Relaxed surfaces of AlLiS2 (P-4m2)

Miller indices refer to the conventional cell with roughly a = 3.7 Å, c = 5.7 Å. A slab's termination, or an adsorbate's site, needn't be the most stable one. Unless it was free, the lattice is the bulk crystal's, which may come from another functional.

A (001) slab (6 Al, 6 Li and 12 S atoms), relaxed in r2SCAN+rVV10:
24
Lattice="5.2069 0 0 0 5.2069 0 0 0 31.1582" pbc="T T F"
Li 2.603 0 7.501
S 3.998 1.395 8.538
S 1.209 3.812 8.538
Al 0 0 9.872
Al 2.603 2.603 9.872
S 1.313 1.29 11.202
S 3.894 3.917 11.202
Li 2.603 0 12.738
Li 0 2.603 12.716
S 3.908 1.304 14.252
S 1.299 3.902 14.252
Al 0 0 15.579
Al 2.603 2.603 15.579
S 1.304 1.299 16.906
S 3.902 3.908 16.906
Li 2.603 0 18.442
Li 0 2.603 18.421
S 3.917 1.313 19.956
S 1.29 3.894 19.956
Al 0 0 21.286
Al 2.603 2.603 21.286
S 1.395 1.209 22.62
S 3.812 3.998 22.62
Li 0 2.603 23.658

A (112) slab (7 Al, 7 Li and 14 S atoms), relaxed in r2SCAN+rVV10:
28
Lattice="5.2069 0 0 0 7.7198 0 0 0 25.7254" pbc="T T F"
S 1.455 0.175 6.852
Li 2.546 2.188 7.144
S 1.21 4.194 7.126
Al 2.28 6.083 7.561
Li 0.108 0.411 8.81
Al 0.002 4.174 9.031
S 3.986 6.095 8.999
S 3.908 2.346 9.074
Al 2.614 2.433 10.935
S 1.333 4.309 10.869
S 1.296 0.59 10.983
Li 2.639 6.33 10.983
S 3.93 2.552 12.775
Al 0.026 0.696 12.863
Li 0.027 4.556 12.863
S 3.93 6.56 12.951
S 1.296 0.802 14.743
Li 2.639 2.782 14.742
Al 2.614 6.679 14.79
S 1.333 4.803 14.856
S 3.986 3.017 16.727
Al 0.002 4.937 16.695
S 3.908 6.765 16.651
Li 0.108 0.98 16.916
Al 2.28 3.028 18.164
S 1.21 4.917 18.6
Li 2.546 6.923 18.582
S 1.455 1.217 18.874

A (210) slab (14 Al, 14 Li and 28 S atoms), relaxed in r2SCAN+rVV10:
56
Lattice="8.2328 0 0 0 11.3988 0 0 0 25.5859" pbc="T T F"
S 7.86 6.707 7.103
S 0.825 0.011 7.177
Li 5.945 5.394 7.304
S 1.564 3.697 7.774
Li 6.118 8.005 7.891
Al 1.872 1.594 8.406
S 4.077 1.316 8.621
S 4.291 6.604 8.578
Al 0.18 5.284 8.652
Li 3.672 3.822 8.79
Al 7.907 11.198 8.944
Li 2.486 7.973 9.145
S 6.548 4.114 9.398
S 6.266 9.87 9.441
Al 4.647 11.327 10.26
S 0.665 1.185 10.411
Al 5.088 5.571 10.364
S 0.944 6.639 10.363
S 3.04 9.857 10.902
Li 7.495 8.245 11.022
Li 7.223 2.75 11.183
S 3.485 4.15 11.213
S 5.67 1.066 11.933
Al 1.799 5.404 12.01
S 5.858 6.86 12.048
Al 1.554 11.15 11.999
Li 4.044 8.367 12.65
S 8.145 9.811 12.737
S 0.087 4.112 12.849
Li 4.188 2.668 12.936
S 2.375 1.16 13.538
Al 6.679 5.451 13.587
Al 6.434 11.103 13.576
S 2.563 6.765 13.653
Li 1.01 8.449 14.403
S 4.747 9.849 14.373
Li 0.738 2.546 14.564
S 5.193 4.158 14.684
S 7.289 0.94 15.222
S 7.567 6.885 15.175
Al 3.145 11.27 15.222
Al 3.586 5.628 15.326
S 1.966 4.171 16.145
S 1.685 9.813 16.188
Li 5.747 2.274 16.441
Al 0.326 5.499 16.642
Li 4.561 9.521 16.796
Al 8.053 10.984 16.934
S 3.941 0.905 17.008
S 4.156 7.016 16.964
Al 6.361 7.293 17.18
Li 2.115 2.306 17.695
S 6.669 9.396 17.812
Li 2.288 11.093 18.282
S 7.408 5.71 18.409
S 0.373 1.007 18.483

A (113) slab (14 Al, 14 Li and 28 S atoms), relaxed in r2SCAN+rVV10 with the first 22 atoms held:
56
Lattice="10.0131 0 0 -2.7076 10.0556 0 0 0 24.8025" pbc="T T F"
S 7.087 0.56 10.563
S 5.733 5.588 10.563
Al 7.842 4.808 10.867
Al 6.488 9.835 10.867
S 0.615 1.514 11.171
S -0.739 6.541 11.171
Li 2.835 0.763 11.634
Li 1.482 5.791 11.634
S 4.379 2.527 12.097
S 3.026 7.555 12.097
Al 6.488 1.747 12.401
Al 5.134 6.775 12.401
S 7.92 3.481 12.705
S 6.566 8.508 12.705
Li 0.128 2.731 13.169
Li -1.226 7.758 13.169
S 1.672 4.494 13.632
S 0.318 9.522 13.632
Al 3.781 3.714 13.936
Al 2.427 8.742 13.936
S 6.566 0.42 14.24
S 5.212 5.448 14.24
Li -2.49 9.838 7.128
S 1.181 1.829 7.472
S -0.254 6.811 7.452
S 4.768 2.561 7.942
S 3.41 7.542 7.908
Al 1.731 6.274 8.218
Al 3.157 1.248 8.306
Li 5.471 6.81 8.593
Li 6.836 2.006 8.734
S 8.41 3.734 8.971
S 7.038 8.627 9.013
Al 0.421 2.902 9.349
Al -0.862 7.835 9.319
S 1.971 4.548 9.637
S 0.62 9.553 9.67
Li 2.946 8.778 9.919
Li 4.272 3.78 9.96
Li 7.389 4.588 14.859
Li 6.016 9.637 14.865
S -1.018 6.427 15.134
S 0.33 1.4 15.165
Al 2.499 0.761 15.454
Al 1.125 5.679 15.482
S 3.84 2.494 15.828
S 2.548 7.427 15.793
Li 6.087 1.808 16.081
Li 4.791 6.615 16.206
Al -1.76 8.01 16.509
Al -0.321 3.029 16.571
S 7.612 3.311 16.88
S 6.192 8.306 16.87
S 1.133 4.483 17.343
S -0.347 9.511 17.337
Li 1.509 8.216 17.678

A (212) slab (8 Al, 8 Li and 16 S atoms), relaxed in r2SCAN+rVV10 with the first 12 atoms held:
32
Lattice="6.7852 0 0 -1.9978 7.9867 0 0 0 24.7526" pbc="T T F"
S 3.904 0.976 10.545
Al 0.792 6.987 10.594
Li 4.184 5.29 11.307
S -1.321 7.307 11.356
Al 0.792 3.593 12.02
S 1.906 5.569 11.971
Li 4.184 1.895 12.733
S 5.464 3.913 12.782
Al 0.792 0.198 13.446
S 1.906 2.174 13.396
S 5.464 0.518 14.208
Li 2.186 6.487 14.158
S 2.119 2.185 7.061
Li -0.39 7.893 7.164
S 4.065 7.617 7.488
Li 0.26 3.608 7.864
Al 3.049 5.937 8.259
S 0.815 6.077 8.511
Al 2.747 2.443 9.104
S 4.147 4.255 9.183
Li 6.151 0.7 9.602
S 0.657 2.698 10.049
Al 5.484 4.626 14.86
S -0.325 6.788 15.044
Li 2.025 3.038 15.645
S 3.419 5.134 15.645
Al 4.303 7.122 15.899
S -0.172 3.593 16.451
Al 5.367 1.789 16.719
S 3.29 1.83 17.147
Li 0.048 7.96 17.404
S 6.453 0.153 17.807

A (311) slab (18 Al, 18 Li and 36 S atoms), relaxed in r2SCAN+rVV10 with the first 26 atoms held:
72
Lattice="10.0131 0 0 1.073 13.5279 0 0 0 24.3266" pbc="T T F"
Li 9.604 5.44 10.452
Li 10.141 12.204 10.452
S 3.843 4.382 10.718
S 4.379 11.146 10.718
Al 3.244 6.549 11.023
Al 3.781 13.313 11.023
S 7.384 5.334 11.327
S 7.92 12.098 11.327
Li 6.36 0.895 11.593
Li 6.897 7.659 11.593
S 1.135 6.601 11.858
S 1.672 13.365 11.858
Al 10.013 2.004 12.163
Al 10.55 8.768 12.163
S 4.139 0.789 12.468
S 4.676 7.553 12.468
Li 3.653 3.114 12.734
Li 4.189 9.877 12.734
S 7.904 2.056 12.999
S 8.441 8.82 12.999
Al 7.305 4.223 13.304
Al 7.842 10.987 13.304
S 1.432 3.008 13.609
S 1.968 9.772 13.609
Li 0.945 5.332 13.874
Li 1.482 12.096 13.874
S 9.157 1.93 6.912
S 2.461 4.583 7.022
Li 9.006 13.111 7.427
S 6.832 12.165 7.841
S 6.844 4.899 8
Al 1.965 6.354 7.99
Li 4.86 0.741 8.136
S 9.781 6.79 8.175
Li 5.732 7.095 8.223
S 1.068 12.427 8.314
Al 0.513 1.013 8.461
Al 8.082 3.038 8.468
Li 2.45 3.427 9.026
Li 2.645 10.678 9.044
S 2.71 1.039 9.108
S 3.421 7.678 9.051
Al 9.155 8.605 9.189
S 6.998 8.895 9.438
S 6.386 2.033 9.579
Al 6.519 11.202 9.752
Al 5.94 4.218 9.922
S 9.966 2.905 10.018
S 10.642 9.823 10.21
S 5.251 4.334 14.162
S 5.799 11.086 14.229
Al 4.703 6.539 14.529
Al 5.245 13.264 14.466
S 8.793 5.168 14.878
S 9.333 11.836 14.881
Li 7.467 0.721 15.079
Li 8.036 7.551 15.112
Al 1.31 1.493 15.44
S 2.624 6.133 15.42
S 3.169 12.998 15.413
Al 10.703 10.155 15.533
Al 10.017 3.625 15.877
S 5.261 0.903 15.991
Li 4.427 3.162 16.012
S 5.888 7.596 15.976
Li 4.919 9.686 16.002
S 9.243 1.625 16.291
Al 1.942 7.97 16.305
S 9.792 8.347 16.465
S 2.078 3.088 16.852
S 2.628 9.967 16.883
Li 3.332 0.591 17.25

A (101) slab (10 Al, 10 Li and 20 S atoms), relaxed in r2SCAN+rVV10 with the first 16 atoms held:
40
Lattice="6.7852 0 0 0 7.3636 0 0 0 29.5231" pbc="T T F"
Al 0.792 0 12.389
Li 4.184 1.841 12.389
Al 0.792 3.682 12.389
Li 4.184 5.523 12.389
S 1.906 1.841 13.108
S 1.906 5.523 13.108
S 5.464 0 13.215
S 5.464 3.682 13.215
Al 5.579 0 15.481
Li 2.186 1.841 15.481
Al 5.579 3.682 15.481
Li 2.186 5.523 15.481
S 6.693 1.841 16.201
S 6.693 5.523 16.201
S 3.466 0 16.308
S 3.466 3.682 16.308
S 1.359 0 7.213
Li 6.694 1.546 8.603
Li 6.694 5.817 8.603
Al 2.48 0 9.058
S 3.939 1.779 9.639
S 3.939 5.585 9.639
Al 2.843 3.682 9.657
S 0.676 3.682 10.061
S 0.554 0 10.268
Al 3.569 0 18.544
Li 0.141 1.887 18.601
Al 3.553 3.682 18.588
Li 0.141 5.476 18.601
S 4.645 1.821 19.346
S 4.645 5.543 19.346
S 1.436 0 19.354
S 1.459 3.682 19.383
Al 2.008 0 21.501
Al 1.322 3.682 21.687
Li 4.661 2.118 21.759
Li 4.661 5.246 21.759
S 6.11 3.682 22.491
S 2.433 1.843 22.561
S 2.433 5.52 22.561
